Relaxed point defects in Cu2CdSnTe2Se2 (Fmm2)

Each is one defect in a periodic cell, named by the atoms that it adds and removes. Nearby atoms may have rearranged, and its site needn't be the most stable one. Unless it was free, the lattice is the bulk crystal's, which may come from another functional.

One Sn vacancy (Cd6Cu12Se12Sn5Te12), relaxed in r2SCAN+rVV10:
47
Lattice="-4.2546 8.5413 5.9196 -4.2546 8.5413 -5.9196 -8.5093 -8.5413 0" pbc="T T T"
Se -10.721 4.211 -4.761
Se -6.344 4.281 -4.771
Se -10.572 -0.025 -4.735
Se -6.507 8.525 -4.701
Cd -8.549 4.341 -3.205
Cd -4.281 8.573 -3.198
Sn -8.518 -0.054 -3.146
Sn -12.785 4.291 -3.144
Sn -4.29 4.321 -3.136
Sn -8.574 8.63 -3.112
Te -8.481 -2.298 -1.446
Te -8.468 2.131 -1.398
Te -4.225 2.13 -1.427
Te -12.755 2.16 -1.356
Te -12.767 6.433 -1.395
Te -8.458 6.463 -1.366
Te -8.466 10.839 -1.427
Te -4.209 6.442 -1.344
Cu -6.364 -2.171 -0.016
Cu -10.578 2.033 0.04
Cu -6.339 2.122 0.017
Cu -2.046 2.099 -0.013
Cu -14.986 6.369 -0.031
Cu -10.629 6.364 0.013
Cu -10.607 10.675 -0.023
Cu -10.526 -2.09 0.073
Cu -6.334 6.55 0.121
Cu -6.418 10.558 0.101
Se -10.575 -4.297 1.146
Se -10.743 -0.025 1.188
Se -6.352 -0.036 1.161
Se -10.591 4.212 1.181
Se -6.447 4.303 1.165
Se -10.702 8.529 1.175
Se -6.475 12.789 1.167
Se -6.12 8.56 1.338
Cd -8.388 8.574 2.545
Cd -8.628 0.027 2.643
Cd -12.786 3.911 2.746
Cd -4.28 4.615 2.747
Sn -8.518 4.287 2.779
Te -12.813 1.628 4.399
Te -4.235 6.864 4.429
Te -8.532 2.139 4.531
Te -8.472 6.469 4.496
Cu -10.806 2.099 5.827
Cu -6.275 6.401 5.867

One Sn vacancy (Cd6Cu12Se12Sn5Te12, charge +2), loosely relaxed in r2SCAN+rVV10:
47
Lattice="-4.2546 8.5413 5.9196 -4.2546 8.5413 -5.9196 -8.5093 -8.5413 0" pbc="T T T"
Cu -10.312 2.139 -5.503
Se -6.358 4.239 -4.755
Se -10.618 -0.048 -4.708
Se -10.704 4.302 -4.725
Se -6.472 8.474 -4.685
Cd -8.517 4.32 -3.153
Sn -4.288 4.287 -3.166
Cd -4.29 8.581 -3.153
Sn -8.525 0.035 -3.112
Sn -12.761 4.286 -3.117
Sn -8.555 8.557 -3.098
Te -4.101 2.084 -1.5
Te -8.466 -2.166 -1.381
Te -12.728 2.171 -1.362
Te -4.227 6.392 -1.4
Te -12.75 6.474 -1.429
Te -8.543 10.738 -1.384
Te -8.407 2.153 -1.328
Te -8.529 6.442 -1.308
Cu -10.602 -2.152 -0.016
Cu -6.321 -2.142 -0.018
Cu -10.563 2.061 0.001
Cu -6.204 2.066 -0.038
Cu -6.353 6.303 0.009
Cu -14.876 6.391 -0.046
Cu -6.402 10.579 -0.027
Cu -10.712 10.661 -0.036
Cu -10.623 14.891 0.003
Cu -10.688 6.374 0.057
Cu -2.482 2.099 0.412
Se -10.791 -0.048 1.124
Se -6.263 8.453 1.084
Se -6.535 12.776 1.074
Se -10.539 -4.284 1.161
Se -6.307 -0.032 1.16
Se -10.572 4.208 1.156
Se -6.434 4.187 1.164
Se -10.762 8.539 1.16
Cd -12.828 4.695 2.371
Cd -8.538 0.038 2.619
Cd -8.516 8.504 2.586
Cd -4.245 4.348 2.683
Sn -8.505 4.289 2.768
Te -12.805 0.34 2.902
Te -8.601 2.127 4.476
Te -8.468 6.439 4.484
Te -4.256 6.554 4.506

One Sn vacancy (Cd6Cu12Se12Sn5Te12, charge +1, atomic moments summing to 0.7 μB), loosely relaxed in r2SCAN+rVV10:
47
Lattice="-4.2546 8.5413 5.9196 -4.2546 8.5413 -5.9196 -8.5093 -8.5413 0" pbc="T T T"
Cu -6.401 6.338 -5.837
Cu -10.335 2.128 -5.512
Se -10.753 4.293 -4.752
Se -10.63 -0.055 -4.705
Se -6.345 4.201 -4.739
Se -6.462 8.492 -4.674
Cd -8.542 4.301 -3.222
Sn -8.532 0.019 -3.122
Sn -12.785 4.29 -3.108
Sn -4.288 4.293 -3.127
Sn -8.552 8.558 -3.103
Cd -4.289 8.572 -3.132
Te -8.447 -2.195 -1.42
Te -4.102 2.108 -1.441
Te -12.726 2.174 -1.354
Te -8.374 2.162 -1.399
Te -8.548 6.402 -1.384
Te -4.233 6.407 -1.361
Te -12.75 6.464 -1.405
Te -8.56 10.739 -1.413
Cu -10.517 2.1 -0.08
Cu -6.418 10.614 -0.061
Cu -10.57 -2.112 -0.04
Cu -6.32 -2.136 -0.022
Cu -6.229 2.117 -0.011
Cu -14.864 6.367 -0.004
Cu -10.666 6.367 0.048
Cu -6.399 6.352 -0.023
Cu -10.707 10.634 -0.038
Cu -2.455 2.138 0.455
Se -10.583 0.01 1.053
Se -6.287 -0.014 1.147
Se -10.535 4.202 1.13
Se -6.452 8.498 1.058
Se -6.52 12.753 1.119
Se -10.57 -4.227 1.188
Se -6.438 4.243 1.166
Se -10.765 8.522 1.159
Cd -12.785 4.593 2.382
Cd -8.485 0.029 2.645
Te -12.8 0.125 2.749
Cd -4.273 4.41 2.737
Cd -8.571 8.531 2.65
Sn -8.493 4.299 2.774
Te -8.597 2.135 4.489
Te -8.457 6.432 4.51
Te -4.28 6.51 4.623

One Sn vacancy (Cd6Cu12Se12Sn5Te12, charge +2), loosely relaxed in HSE06:
47
Lattice="-4.2546 8.5413 5.9196 -4.2546 8.5413 -5.9196 -8.5093 -8.5413 0" pbc="T T T"
Cu -10.335 2.155 -5.498
Se -10.58 -0.043 -4.665
Se -10.717 4.321 -4.685
Se -6.325 4.253 -4.74
Se -6.488 8.491 -4.662
Cd -8.504 4.313 -3.158
Sn -4.287 4.275 -3.163
Cd -4.284 8.561 -3.163
Sn -8.51 0.031 -3.108
Sn -12.749 4.284 -3.108
Sn -8.552 8.559 -3.095
Te -4.091 2.105 -1.511
Te -12.753 6.445 -1.451
Te -8.491 -2.123 -1.388
Te -8.421 2.135 -1.369
Te -12.735 2.165 -1.402
Te -4.251 6.374 -1.439
Te -8.517 6.455 -1.351
Te -8.545 10.717 -1.406
Cu -6.217 2.078 -0.051
Cu -10.646 -2.155 -0.015
Cu -6.319 -2.125 -0.023
Cu -10.579 2.068 -0.004
Cu -6.363 6.308 0.017
Cu -14.887 6.405 -0.044
Cu -10.675 6.374 0.033
Cu -6.398 10.59 -0.035
Cu -10.732 10.662 -0.039
Cu -10.621 14.912 -0.008
Cu -2.431 2.129 0.4
Se -6.237 8.461 1.127
Se -6.539 12.788 1.106
Se -10.523 -4.26 1.216
Se -10.812 -0.043 1.173
Se -6.29 -0.019 1.185
Se -10.557 4.212 1.18
Se -6.464 4.193 1.203
Se -10.771 8.535 1.183
Cd -12.819 4.681 2.398
Cd -8.511 0.009 2.646
Cd -8.533 8.511 2.61
Cd -4.251 4.306 2.684
Te -12.792 0.266 2.808
Sn -8.509 4.272 2.78
Te -4.249 6.554 4.441
Te -8.623 2.125 4.452
Te -8.471 6.421 4.451

One Sn vacancy (Cd6Cu12Se12Sn5Te12, charge +1, atomic moments summing to 0.6 μB), loosely relaxed in HSE06:
47
Lattice="-4.2546 8.5413 5.9196 -4.2546 8.5413 -5.9196 -8.5093 -8.5413 0" pbc="T T T"
Cu -6.395 6.359 -5.851
Cu -10.355 2.145 -5.515
Se -10.595 -0.051 -4.669
Se -6.305 4.219 -4.723
Se -10.775 4.309 -4.712
Se -6.471 8.508 -4.654
Cd -8.529 4.284 -3.235
Sn -8.518 0.004 -3.126
Sn -12.785 4.294 -3.097
Sn -4.281 4.284 -3.123
Sn -8.542 8.56 -3.105
Cd -4.28 8.552 -3.137
Te -4.097 2.123 -1.463
Te -8.464 -2.175 -1.448
Te -8.385 2.139 -1.433
Te -12.738 2.174 -1.385
Te -12.757 6.444 -1.424
Te -8.54 6.409 -1.428
Te -4.245 6.385 -1.387
Te -8.563 10.719 -1.433
Cu -10.534 2.109 -0.074
Cu -6.422 10.614 -0.056
Cu -10.589 -2.109 -0.036
Cu -6.33 -2.119 -0.025
Cu -6.233 2.124 -0.021
Cu -14.889 6.375 -0.01
Cu -10.654 6.371 0.027
Cu -6.411 6.363 -0.008
Cu -10.725 10.639 -0.036
Cu -2.418 2.163 0.435
Se -10.583 0.015 1.091
Se -6.428 8.502 1.118
Se -10.558 -4.212 1.235
Se -6.266 -0.005 1.175
Se -10.517 4.213 1.163
Se -6.462 4.244 1.206
Se -10.774 8.52 1.183
Se -6.529 12.762 1.152
Cd -12.778 4.577 2.395
Cd -8.47 0.005 2.653
Te -12.791 0.073 2.674
Cd -4.277 4.383 2.749
Cd -8.58 8.535 2.662
Sn -8.495 4.282 2.788
Te -8.612 2.131 4.463
Te -8.468 6.417 4.482
Te -4.286 6.531 4.555

One Sn vacancy (Cd6Cu12Se12Sn5Te12), loosely relaxed in HSE06:
47
Lattice="-4.2546 8.5413 5.9196 -4.2546 8.5413 -5.9196 -8.5093 -8.5413 0" pbc="T T T"
Cu -10.656 2.181 -5.881
Se -6.229 4.337 -4.782
Se -10.616 -0.042 -4.742
Se -10.718 4.292 -4.716
Se -6.539 8.49 -4.655
Cd -8.461 4.356 -3.28
Sn -8.584 -0.003 -3.177
Cd -4.282 8.53 -3.186
Sn -12.746 4.213 -3.146
Sn -4.262 4.258 -3.101
Sn -8.656 8.594 -3.132
Te -8.391 2.165 -1.496
Te -8.481 10.762 -1.469
Te -8.406 -2.136 -1.439
Te -12.821 2.116 -1.361
Te -4.292 2.093 -1.431
Te -12.781 6.314 -1.385
Te -4.33 6.399 -1.364
Te -8.513 6.458 -1.449
Cu -10.593 -2.759 -0.428
Cu -10.568 2.709 -0.425
Cu -2.114 1.926 -0.105
Cu -14.948 6.274 0.022
Cu -10.625 6.459 -0.004
Cu -10.576 10.709 0.005
Cu -6.326 -2.053 0.098
Cu -6.36 2.099 0.115
Cu -6.461 6.521 0.129
Cu -6.466 10.539 0.117
Se -10.512 -4.509 1.157
Se -6.53 4.302 1.179
Se -10.803 8.58 1.179
Se -6.485 12.739 1.24
Se -6.552 0.012 1.331
Se -10.592 4.35 1.268
Se -6.279 8.534 1.334
Cd -8.493 8.558 2.536
Cd -4.282 4.353 2.629
Cd -12.805 4.167 2.754
Sn -8.516 4.358 2.815
Se -11.787 0.007 2.855
Cd -8.891 0.025 2.959
Te -12.646 1.892 4.422
Te -4.131 6.602 4.355
Te -8.497 6.498 4.51
Te -8.495 2.252 4.56
Cu -6.32 6.456 5.853

One Sn vacancy (Cd6Cu12Se12Sn5Te12, charge -1, atomic moments summing to 2.2 μB), relaxed in HSE06:
47
Lattice="-4.2546 8.5413 5.9196 -4.2546 8.5413 -5.9196 -8.5093 -8.5413 0" pbc="T T T"
Se -10.566 -0.015 -4.721
Se -10.724 4.242 -4.725
Se -6.326 4.28 -4.721
Se -6.5 8.526 -4.702
Cd -8.525 4.287 -3.2
Cd -4.269 8.563 -3.205
Sn -8.545 -0.049 -3.135
Sn -12.767 4.293 -3.143
Sn -4.277 4.3 -3.14
Sn -8.503 8.603 -3.098
Te -8.464 -2.248 -1.463
Te -8.459 2.105 -1.41
Te -4.21 2.14 -1.445
Te -12.747 2.178 -1.404
Te -12.766 6.422 -1.416
Te -8.491 6.442 -1.384
Te -4.205 6.41 -1.394
Te -8.487 10.792 -1.433
Cu -15.008 6.392 -0.059
Cu -6.351 -2.139 -0.004
Cu -10.578 2.064 0.04
Cu -6.326 2.106 0.014
Cu -2.03 2.129 -0.025
Cu -10.645 6.383 0.022
Cu -10.639 10.68 -0.013
Cu -10.525 -2.093 0.064
Cu -6.377 6.437 0.096
Cu -6.428 10.655 0.091
Se -10.553 -4.294 1.192
Se -10.711 -0.013 1.163
Se -6.282 -0.025 1.239
Se -10.572 4.235 1.215
Se -6.444 4.246 1.233
Se -10.749 8.544 1.217
Se -6.282 8.548 1.158
Se -6.477 12.846 1.219
Cd -8.608 0.012 2.645
Cd -8.448 8.556 2.602
Cd -12.773 3.958 2.786
Sn -8.52 4.265 2.785
Cd -4.23 4.583 2.796
Te -12.809 1.673 4.351
Te -4.258 6.846 4.387
Te -8.532 2.15 4.502
Te -8.477 6.427 4.466
Cu -10.787 2.122 5.835
Cu -6.293 6.391 5.862

One Sn vacancy (Cd6Cu12Se12Sn5Te12, charge -2, atomic moments summing to 1.5 μB), relaxed in HSE06:
47
Lattice="-4.2546 8.5413 5.9196 -4.2546 8.5413 -5.9196 -8.5093 -8.5413 0" pbc="T T T"
Se -10.562 -0.015 -4.726
Se -10.735 4.253 -4.727
Se -6.308 4.277 -4.719
Se -6.508 8.536 -4.707
Cd -8.535 4.313 -3.215
Cd -4.275 8.559 -3.208
Sn -8.532 -0.042 -3.148
Sn -12.774 4.282 -3.137
Sn -4.257 4.306 -3.132
Sn -8.544 8.605 -3.125
Te -8.49 -2.231 -1.477
Te -8.484 10.791 -1.47
Te -8.474 2.118 -1.432
Te -4.233 2.137 -1.446
Te -12.777 2.17 -1.394
Te -12.759 6.416 -1.421
Te -4.233 6.418 -1.391
Te -8.47 6.456 -1.423
Cu -6.365 -2.137 -0.023
Cu -10.596 2.046 0.031
Cu -6.351 2.136 0.015
Cu -2.044 2.146 -0.028
Cu -14.996 6.364 -0.047
Cu -10.621 6.378 0.005
Cu -10.622 10.675 -0.018
Cu -10.555 -2.073 0.055
Cu -6.363 6.548 0.115
Cu -6.434 10.548 0.09
Se -10.559 -4.274 1.196
Se -10.761 -0.008 1.218
Se -6.326 -0.015 1.209
Se -10.569 4.233 1.212
Se -6.476 4.303 1.204
Se -10.728 8.539 1.224
Se -6.484 12.787 1.196
Se -6.116 8.556 1.359
Cd -8.362 8.573 2.543
Cd -8.632 0.007 2.637
Cd -12.79 3.956 2.777
Sn -8.516 4.278 2.782
Cd -4.273 4.57 2.782
Te -12.793 1.693 4.379
Te -4.243 6.823 4.404
Te -8.526 2.143 4.5
Te -8.484 6.451 4.465
Cu -10.775 2.127 5.834
Cu -6.291 6.391 5.861

One Sn vacancy (Cd6Cu12Se12Sn5Te12, charge -3, atomic moments summing to 0.7 μB), relaxed in HSE06:
47
Lattice="-4.2546 8.5413 5.9196 -4.2546 8.5413 -5.9196 -8.5093 -8.5413 0" pbc="T T T"
Se -10.564 -0.011 -4.724
Se -10.753 4.25 -4.725
Se -6.311 4.278 -4.73
Se -6.51 8.551 -4.704
Sn -8.522 -0.046 -3.152
Cd -8.539 4.313 -3.233
Cd -4.281 8.563 -3.201
Sn -12.802 4.271 -3.138
Sn -4.263 4.316 -3.136
Sn -8.549 8.618 -3.131
Te -8.481 -2.251 -1.525
Te -8.487 2.127 -1.469
Te -8.484 10.809 -1.488
Te -12.766 2.169 -1.386
Te -4.233 2.164 -1.437
Te -12.754 6.427 -1.437
Te -4.217 6.422 -1.384
Te -8.476 6.459 -1.439
Cu -14.986 6.381 -0.063
Cu -6.385 -2.146 -0.017
Cu -10.533 -2.035 0.032
Cu -10.589 1.983 0.043
Cu -6.371 2.158 0.002
Cu -2.017 2.158 -0.044
Cu -10.624 6.366 0.005
Cu -10.617 10.672 -0.029
Cu -6.369 6.545 0.1
Cu -6.438 10.562 0.084
Se -10.58 -4.254 1.195
Se -6.323 -0.004 1.195
Se -10.557 4.206 1.192
Se -6.479 4.311 1.21
Se -10.726 8.536 1.208
Se -6.487 12.798 1.195
Se -10.863 -0.034 1.277
Se -6.167 8.56 1.351
Cd -8.684 0.001 2.56
Cd -8.382 8.58 2.576
Cd -12.787 3.923 2.768
Sn -8.527 4.286 2.782
Cd -4.261 4.619 2.787
Te -12.78 1.677 4.4
Te -4.259 6.862 4.431
Te -8.512 2.123 4.479
Te -8.497 6.442 4.482
Cu -10.742 2.121 5.838
Cu -6.295 6.407 5.876

One Sn vacancy (Cd6Cu12Se12Sn5Te12, charge -4), relaxed in HSE06:
47
Lattice="-4.2546 8.5413 5.9196 -4.2546 8.5413 -5.9196 -8.5093 -8.5413 0" pbc="T T T"
Se -10.563 -0.012 -4.753
Se -6.318 4.238 -4.706
Se -10.738 4.267 -4.711
Se -6.498 8.532 -4.736
Cd -8.533 4.305 -3.218
Cd -4.274 8.549 -3.229
Sn -8.543 -0.015 -3.141
Sn -12.804 4.282 -3.146
Sn -4.246 4.292 -3.145
Sn -8.521 8.584 -3.138
Te -8.482 -2.203 -1.51
Te -8.488 2.143 -1.451
Te -8.483 10.749 -1.479
Te -12.764 2.159 -1.402
Te -4.227 2.163 -1.421
Te -12.753 6.417 -1.422
Te -8.458 6.448 -1.429
Te -4.214 6.413 -1.394
Cu -15.005 6.379 -0.085
Cu -10.519 14.914 -0.056
Cu -10.547 -2.053 0.047
Cu -6.379 -2.139 -0.018
Cu -10.604 1.993 0.044
Cu -6.364 2.161 0.013
Cu -2.001 2.168 -0.047
Cu -10.612 6.376 0.004
Cu -10.617 10.648 -0.023
Cu -6.355 6.536 0.118
Cu -6.425 10.561 0.082
Se -10.595 -4.257 1.218
Se -6.316 -0.007 1.211
Se -10.559 4.221 1.195
Se -6.466 4.301 1.23
Se -10.724 8.53 1.238
Se -6.467 12.795 1.205
Se -10.856 -0.026 1.267
Se -6.153 8.563 1.351
Cd -8.691 -0.009 2.569
Cd -8.361 8.576 2.589
Cd -12.793 3.989 2.814
Sn -8.528 4.279 2.778
Cd -4.255 4.569 2.87
Te -12.76 1.789 4.373
Te -4.268 6.799 4.386
Te -8.51 2.124 4.481
Te -8.482 6.428 4.493
Cu -10.735 2.138 5.838
